Relaxed surfaces of AlGa3Te2Ba12O24 (Cmmm)

Miller indices refer to the conventional cell with roughly a = 17.2 Å, b = 13.0 Å, c = 5.7 Å. A slab's termination, or an adsorbate's site, needn't be the most stable one. Unless it was free, the lattice is the bulk crystal's, which may come from another functional.

A (010) slab (2 Al, 24 Ba, 6 Ga, 48 O and 4 Te atoms), relaxed in r2SCAN+rVV10:
84
Lattice="5.7518 0 0 0 17.3399 0 0 0 26.2525" pbc="T T F"
Ba 2.876 5.591 7.949
O 0 5.8 7.892
Ba 0 8.67 7.923
O 0 11.54 7.892
Ba 2.876 11.749 7.949
O 0 0 7.987
Ba 0 2.623 8.023
O 2.876 2.919 8.024
O 2.876 8.67 7.968
O 2.876 14.421 8.024
Ba 0 14.717 8.023
Ba 2.876 0 8.072
Te 0 5.775 9.831
O 1.368 7.158 9.817
O 4.384 7.158 9.817
Ga 2.876 8.67 9.819
O 1.368 10.182 9.817
O 4.384 10.182 9.817
Te 0 11.565 9.831
Al 0 0 9.936
O 1.394 1.391 9.928
O 4.358 1.391 9.928
Ga 2.876 2.65 9.907
O 1.36 4.435 9.864
O 4.392 4.435 9.864
O 1.36 12.905 9.864
O 4.392 12.905 9.864
Ga 2.876 14.69 9.907
O 1.394 15.949 9.928
O 4.358 15.949 9.928
Ba 0 2.773 11.726
O 2.876 8.67 11.692
Ba 0 14.567 11.726
Ba 2.876 0 11.786
O 2.876 2.956 11.814
Ba 2.876 5.735 11.787
O 0 5.83 11.793
Ba 0 8.67 11.784
O 0 11.51 11.793
Ba 2.876 11.605 11.787
O 2.876 14.384 11.814
O 0 0 11.901
O 2.876 5.714 14.438
O 0 8.67 14.351
O 2.876 11.626 14.438
Ba 0 0 14.469
O 0 2.84 14.46
Ba 2.876 2.935 14.465
Ba 0 5.897 14.526
Ba 2.876 8.67 14.467
Ba 0 11.443 14.526
Ba 2.876 14.405 14.465
O 0 14.5 14.46
O 2.876 0 14.56
Ga 2.876 6.02 16.346
O 1.394 7.279 16.325
O 4.358 7.279 16.325
Al 0 8.67 16.317
O 1.394 10.061 16.325
O 4.358 10.061 16.325
Ga 2.876 11.32 16.346
Ga 2.876 0 16.434
O 1.368 1.512 16.436
O 4.384 1.512 16.436
Te 0 2.895 16.422
O 1.36 4.235 16.389
O 4.392 4.235 16.389
O 1.36 13.105 16.389
O 4.392 13.105 16.389
Te 0 14.445 16.422
O 1.368 15.828 16.436
O 4.384 15.828 16.436
O 2.876 5.751 18.229
Ba 0 6.047 18.229
Ba 2.876 8.67 18.18
Ba 0 11.293 18.229
O 2.876 11.589 18.229
Ba 0 0 18.329
O 2.876 0 18.285
Ba 2.876 3.079 18.303
O 0 8.67 18.266
Ba 2.876 14.261 18.303
O 0 2.87 18.36
O 0 14.47 18.36

A (100) slab (2 Al, 24 Ba, 6 Ga, 48 O and 4 Te atoms), relaxed in r2SCAN+rVV10:
84
Lattice="5.7518 0 0 0 13.0066 0 0 0 32.9296" pbc="T T F"
O 1.431 0 8.021
O 4.321 0 8.021
Ba 2.876 1.906 9.056
O 2.876 4.734 9.052
O 2.876 8.273 9.052
Ba 2.876 11.1 9.056
Te 0 0 9.211
O 0 1.973 9.403
Ba 0 4.57 9.446
Ba 0 8.436 9.446
O 0 11.034 9.403
Ga 2.876 6.503 9.592
O 1.367 0 10.687
O 4.385 0 10.687
O 1.354 6.503 10.705
O 4.398 6.503 10.705
Ga 2.876 0 12.008
O 0 4.516 12.06
Al 0 6.503 12.123
O 0 8.491 12.06
Ba 0 1.883 12.157
O 2.876 1.88 12.164
Ba 2.876 4.601 12.174
Ba 2.876 8.405 12.174
Ba 0 11.124 12.157
O 2.876 11.127 12.164
O 1.393 6.503 13.48
O 4.359 6.503 13.48
O 1.368 0 13.727
O 4.384 0 13.727
Ga 2.876 6.503 14.772
Ba 0 4.66 14.868
Ba 0 8.347 14.868
O 2.876 4.584 15.005
O 2.876 8.423 15.005
Te 0 0 15.083
Ba 2.876 1.908 15.084
O 0 1.958 15.079
O 0 11.049 15.079
Ba 2.876 11.098 15.084
O 1.36 0 16.441
O 4.392 0 16.441
O 1.36 6.503 16.489
O 4.392 6.503 16.489
Ba 2.876 4.595 17.846
Te 0 6.503 17.846
Ba 2.876 8.412 17.846
O 2.876 1.919 17.925
O 0 4.546 17.851
O 0 8.461 17.851
O 2.876 11.087 17.925
Ba 0 1.844 18.062
Ba 0 11.163 18.062
Ga 2.876 0 18.158
O 1.368 6.503 19.203
O 4.384 6.503 19.203
O 1.393 0 19.449
O 4.359 0 19.449
Al 0 0 20.807
Ba 2.876 1.902 20.755
Ba 0 4.621 20.772
O 2.876 4.624 20.766
Ba 0 8.386 20.772
O 2.876 8.383 20.766
Ba 2.876 11.105 20.755
O 0 1.987 20.869
Ga 2.876 6.503 20.922
O 0 11.019 20.869
O 1.354 0 22.225
O 4.398 0 22.225
O 1.367 6.503 22.243
O 4.385 6.503 22.243
Ga 2.876 0 23.338
Ba 0 1.933 23.483
O 0 4.53 23.527
O 0 8.476 23.527
Ba 0 11.074 23.483
Te 0 6.503 23.719
O 2.876 1.769 23.877
Ba 2.876 4.597 23.873
Ba 2.876 8.41 23.873
O 2.876 11.237 23.877
O 1.431 6.503 24.908
O 4.321 6.503 24.908

A (110) slab (2 Al, 24 Ba, 6 Ga, 48 O and 4 Te atoms), relaxed in r2SCAN+rVV10:
84
Lattice="10.838 0 0 0 11.5037 0 0 0 26.2048" pbc="T T F"
O 10.68 5.791 8.199
Ba 10.807 8.628 8.233
O 10.68 11.465 8.199
Ba 10.54 2.876 8.274
O 8.317 7.196 8.44
O 8.317 10.059 8.44
Ga 7.246 8.628 8.581
O 8.308 1.331 8.699
O 8.308 4.421 8.699
O 5.619 8.628 9.162
Ba 5.858 0.462 9.252
Ba 5.858 5.29 9.252
Te 9.31 5.782 9.531
Te 9.31 11.474 9.531
O 5.759 2.876 9.753
O 1.69 2.876 9.92
O 1.81 8.628 9.903
Ba 1.927 0.046 10.038
Ba 1.927 5.705 10.038
O 10.257 7.169 10.457
O 10.257 10.086 10.457
O 10.255 1.286 10.563
O 10.255 4.465 10.563
O 7.897 5.911 10.913
O 7.897 11.345 10.913
Ba 8.086 2.876 11.007
O 4.264 0.04 11.385
O 4.264 5.712 11.385
Ba 4.147 8.628 11.433
Ba 8.312 8.628 11.493
Ga 0.878 2.876 11.616
Ba 4.051 2.876 11.616
Ga 0.94 8.628 11.577
O 1.923 7.105 12.276
O 1.923 10.151 12.276
O 1.883 1.359 12.354
O 1.883 4.393 12.354
O 10.36 2.876 12.923
O 10.413 8.628 12.93
Ba 10.591 0.002 13.026
Ba 10.591 5.75 13.026
Al 3.033 0 13.102
Al 3.033 5.752 13.102
Ba 6.314 5.754 13.179
Ba 6.314 11.502 13.179
O 6.492 2.876 13.275
O 6.544 8.628 13.282
O 4.144 1.353 13.929
O 4.144 4.399 13.929
O 4.184 7.111 13.851
O 4.184 10.144 13.851
Ga 5.127 2.876 14.627
Ba 2.016 8.628 14.588
Ga 5.189 8.628 14.588
Ba 8.593 2.876 14.712
Ba 1.92 2.876 14.772
O 1.803 5.791 14.82
O 1.803 11.464 14.82
Ba 8.818 8.628 15.197
O 9.008 0.159 15.292
O 9.008 5.593 15.292
O 6.649 7.038 15.642
O 6.649 10.217 15.642
O 6.648 1.417 15.748
O 6.648 4.335 15.748
Ba 4.14 5.798 16.167
Ba 4.14 11.457 16.167
O 4.257 2.876 16.302
O 4.377 8.628 16.285
O 0.308 8.628 16.452
Te 7.594 0.03 16.674
Te 7.594 5.722 16.674
O 0.448 2.876 17.043
Ba 0.209 6.213 16.953
Ba 0.209 11.042 16.953
O 8.597 7.082 17.506
O 8.597 10.173 17.506
Ga 9.659 2.876 17.624
O 8.588 1.444 17.765
O 8.588 4.308 17.765
Ba 6.365 8.628 17.931
O 6.224 0.039 18.006
Ba 6.098 2.876 17.972
O 6.224 5.713 18.006

A (010) slab (3 Al, 36 Ba, 9 Ga, 72 O and 6 Te atoms), relaxed in r2SCAN+rVV10 with the first 42 atoms held:
126
Lattice="5.7518 0 0 0 17.3399 0 0 0 32.7558" pbc="T T F"
Ba 0 0 14.432
O 0 2.855 14.424
Ba 2.876 2.953 14.45
O 0 8.67 14.403
Ba 2.876 14.387 14.45
O 0 14.485 14.424
O 2.876 0 14.511
O 2.876 5.733 14.467
Ba 0 5.918 14.548
Ba 2.876 8.67 14.514
Ba 0 11.422 14.548
O 2.876 11.607 14.467
Ga 2.876 0 16.378
O 1.371 1.512 16.378
O 4.38 1.512 16.378
Te 0 2.887 16.378
O 1.356 4.23 16.378
O 4.396 4.23 16.378
Ga 2.876 6.025 16.378
O 1.394 7.276 16.378
O 4.358 7.276 16.378
Al 0 8.67 16.378
O 1.394 10.064 16.378
O 4.358 10.064 16.378
Ga 2.876 11.315 16.378
O 1.356 13.11 16.378
O 4.396 13.11 16.378
Te 0 14.453 16.378
O 1.371 15.827 16.378
O 4.38 15.827 16.378
O 2.876 0 18.245
Ba 0 5.918 18.207
Ba 2.876 8.67 18.241
Ba 0 11.422 18.207
Ba 0 0 18.324
O 0 2.855 18.332
Ba 2.876 2.953 18.306
O 2.876 5.733 18.289
O 2.876 11.607 18.289
Ba 2.876 14.387 18.306
O 0 14.485 18.332
O 0 8.67 18.352
O 0 5.817 7.905
Ba 0 8.67 7.941
O 0 11.523 7.905
O 0 0 7.965
Ba 0 2.63 8.009
O 2.876 2.935 8.013
Ba 2.876 5.603 7.958
O 2.876 8.67 7.989
Ba 2.876 11.737 7.958
O 2.876 14.405 8.013
Ba 0 14.71 8.009
Ba 2.876 0 8.052
Te 0 5.78 9.844
O 1.368 7.164 9.841
O 4.384 7.164 9.841
Ga 2.876 8.67 9.842
O 1.368 10.176 9.841
O 4.384 10.176 9.841
Te 0 11.56 9.844
Al 0 0 9.911
O 1.394 1.392 9.904
O 4.358 1.392 9.904
Ga 2.876 2.652 9.894
O 1.36 4.442 9.867
O 4.391 4.442 9.867
O 1.36 12.898 9.867
O 4.391 12.898 9.867
Ga 2.876 14.688 9.894
O 1.394 15.948 9.904
O 4.358 15.948 9.904
Ba 0 2.769 11.71
O 2.876 8.67 11.719
Ba 0 14.571 11.71
Ba 2.876 0 11.764
O 2.876 2.952 11.799
Ba 2.876 5.733 11.8
O 0 5.825 11.807
Ba 0 8.67 11.811
O 0 11.515 11.807
Ba 2.876 11.607 11.8
O 2.876 14.388 11.799
O 0 0 11.872
O 0 0 20.884
O 0 5.825 20.949
Ba 0 8.67 20.945
O 0 11.515 20.949
Ba 2.876 0 20.992
Ba 0 2.769 21.046
O 2.876 2.952 20.956
Ba 2.876 5.733 20.956
O 2.876 8.67 21.037
Ba 2.876 11.607 20.956
O 2.876 14.388 20.956
Ba 0 14.571 21.046
Al 0 0 22.845
O 1.394 1.392 22.852
O 4.358 1.392 22.852
Ga 2.876 2.652 22.862
O 1.36 4.442 22.889
O 4.391 4.442 22.889
Te 0 5.78 22.912
O 1.368 7.164 22.915
O 4.384 7.164 22.915
Ga 2.876 8.67 22.914
O 1.368 10.176 22.915
O 4.384 10.176 22.915
Te 0 11.56 22.912
O 1.36 12.898 22.889
O 4.391 12.898 22.889
Ga 2.876 14.688 22.862
O 1.394 15.948 22.852
O 4.358 15.948 22.852
Ba 2.876 0 24.704
Ba 0 2.63 24.746
O 2.876 2.935 24.743
O 2.876 14.405 24.743
Ba 0 14.71 24.746
O 0 0 24.791
Ba 2.876 5.603 24.798
Ba 0 8.67 24.814
O 2.876 8.67 24.767
Ba 2.876 11.737 24.798
O 0 5.817 24.85
O 0 11.523 24.85
